Relaxed structures: Pm-3m FeCo(110) on P21/m TiS3(001)

3 cells of FeCo(110) on 2 of TiS3(001), with [1-11] along [100]; the film is strained by +1.8% and −1.8% in the plane and +0.0% along its normal. The learned potential PET-MAD placed the film on the substrate, for up to three pairs of terminations. DFT then relaxed up to 6 Å on each side of the interface, with the rest of the substrate held and the rest of the film rigid, and the same atoms of each slab alone.

The interface (18 Co, 18 Fe, 36 S and 12 Ti atoms), relaxed in r2SCAN+rVV10:
84
Lattice="0 4.9879 0 -6.8057 0 0 0 0 50.4" pbc="T T F"
S -5.961 1.92 7.628
S -2.558 1.92 7.628
S -5.95 4.876 7.624
S -2.547 4.876 7.624
Ti -4.253 0.905 9.124
Ti -0.851 0.905 9.124
S -4.253 3.399 10.024
S -0.85 3.399 10.024
S -5.954 0.9 10.888
S -2.551 0.9 10.888
Ti -5.955 3.394 11.783
Ti -2.552 3.394 11.783
S -4.253 2.369 13.272
S -0.851 2.369 13.272
S -4.253 4.398 13.299
S -0.851 4.398 13.299
S -5.955 1.03 16.334
S -2.552 1.03 16.334
S -5.955 3.06 16.361
S -2.552 3.06 16.361
Ti -4.253 2.034 17.85
Ti -0.851 2.034 17.85
S -4.253 4.532 18.747
S -0.851 4.532 18.747
S -5.955 2.034 19.623
S -2.552 2.034 19.623
Ti -5.955 4.531 20.52
Ti -2.552 4.531 20.52
S -4.253 0.547 22.036
S -0.851 0.547 22.036
S -4.253 3.506 22.009
S -0.851 3.506 22.009
S -5.955 2.167 25.071
S -2.552 2.167 25.071
S -5.955 4.196 25.098
S -2.552 4.196 25.098
Ti -4.253 3.171 26.587
Ti -0.851 3.171 26.587
S -4.252 0.635 27.489
S -0.829 0.646 27.51
S -2.551 3.119 28.347
S -5.975 3.14 28.362
Ti -2.554 0.491 29.216
Ti -5.916 0.559 29.297
S -4.183 1.608 30.558
S -0.866 1.453 30.781
S -2.499 4.014 31.221
S -5.659 4.129 31.206
Fe -6.206 0.92 32.687
Fe -1.656 2.608 32.759
Fe -4.012 4.304 32.825
Co -1.666 0.18 32.914
Co -3.972 1.8 32.89
Co -6.286 3.371 33.077
Co -5.113 0.129 34.847
Fe -2.838 0.963 34.826
Co -0.561 1.778 34.843
Co -2.836 3.449 34.833
Fe -5.089 2.593 34.872
Fe -0.584 4.295 34.875
Fe -6.24 0.954 36.842
Fe -1.702 2.613 36.831
Fe -3.971 4.276 36.834
Co -1.71 0.125 36.857
Co -3.965 1.779 36.86
Co -6.24 3.446 36.856
Co -5.105 0.121 38.844
Fe -2.837 0.952 38.844
Co -0.568 1.784 38.844
Fe -5.105 2.615 38.844
Co -2.837 3.446 38.844
Fe -0.568 4.278 38.844
Co -1.703 0.121 40.843
Fe -6.24 0.952 40.843
Co -3.971 1.784 40.843
Fe -1.703 2.615 40.843
Co -6.24 3.446 40.843
Fe -3.971 4.278 40.843
Co -5.105 0.121 42.841
Fe -2.837 0.952 42.841
Co -0.568 1.784 42.841
Fe -5.105 2.615 42.841
Co -2.837 3.446 42.841
Fe -0.568 4.278 42.841

The slab of P21/m TiS3(001) alone (36 S and 12 Ti atoms), relaxed in r2SCAN+rVV10:
48
Lattice="0 4.9879 0 -6.8057 0 0 0 0 38.4" pbc="T T F"
S -5.961 1.92 7.643
S -2.558 1.92 7.643
S -5.95 4.876 7.639
S -2.547 4.876 7.639
Ti -4.253 0.905 9.139
Ti -0.851 0.905 9.139
S -4.253 3.399 10.039
S -0.85 3.399 10.039
S -5.954 0.9 10.903
S -2.551 0.9 10.903
Ti -5.955 3.394 11.799
Ti -2.552 3.394 11.799
S -4.253 2.369 13.287
S -0.851 2.369 13.287
S -4.253 4.398 13.315
S -0.851 4.398 13.315
S -5.955 1.03 16.349
S -2.552 1.03 16.349
S -5.955 3.06 16.376
S -2.552 3.06 16.376
Ti -4.253 2.034 17.865
Ti -0.851 2.034 17.865
S -4.253 4.532 18.762
S -0.851 4.532 18.762
S -5.955 2.034 19.638
S -2.552 2.034 19.638
Ti -5.955 4.531 20.535
Ti -2.552 4.531 20.535
S -4.253 3.506 22.024
S -0.851 3.506 22.024
S -4.253 0.547 22.052
S -0.851 0.547 22.052
S -5.955 2.167 25.086
S -2.552 2.167 25.086
S -5.955 4.196 25.113
S -2.552 4.196 25.113
Ti -4.253 3.171 26.602
Ti -0.851 3.171 26.602
S -4.253 0.678 27.499
S -0.85 0.678 27.499
S -5.955 3.171 28.372
S -2.552 3.171 28.372
Ti -5.955 0.678 29.27
Ti -2.552 0.678 29.269
S -4.255 1.694 30.772
S -0.853 1.694 30.772
S -4.251 4.645 30.768
S -0.848 4.646 30.769

The strained slab of Pm-3m FeCo(110) alone (18 Co and 18 Fe atoms), relaxed in r2SCAN+rVV10:
36
Lattice="0 4.9879 0 -6.8057 0 0 0 0 23.04" pbc="T T F"
Fe -6.423 0.861 6.522
Fe -1.886 2.523 6.522
Fe -4.154 4.186 6.522
Co -1.886 0.03 6.61
Co -4.154 1.692 6.61
Co -6.423 3.355 6.61
Co -5.288 0.03 8.53
Fe -3.02 0.861 8.511
Co -0.751 1.692 8.53
Fe -5.288 2.524 8.511
Co -3.02 3.355 8.53
Fe -0.751 4.186 8.511
Co -1.886 0.029 10.528
Fe -6.424 0.86 10.522
Co -4.155 1.691 10.528
Fe -1.886 2.523 10.522
Co -6.423 3.354 10.528
Fe -4.155 4.185 10.522
Co -5.289 0.029 12.519
Fe -3.021 0.86 12.519
Co -0.752 1.691 12.519
Fe -5.289 2.523 12.519
Co -3.021 3.354 12.519
Fe -0.752 4.185 12.519
Co -1.886 0.029 14.518
Fe -6.423 0.86 14.518
Co -4.155 1.691 14.518
Fe -1.886 2.523 14.518
Co -6.423 3.354 14.518
Fe -4.155 4.185 14.518
Co -5.289 0.029 16.517
Fe -3.021 0.86 16.517
Co -0.752 1.691 16.517
Fe -5.289 2.523 16.517
Co -3.021 3.354 16.517
Fe -0.752 4.185 16.517
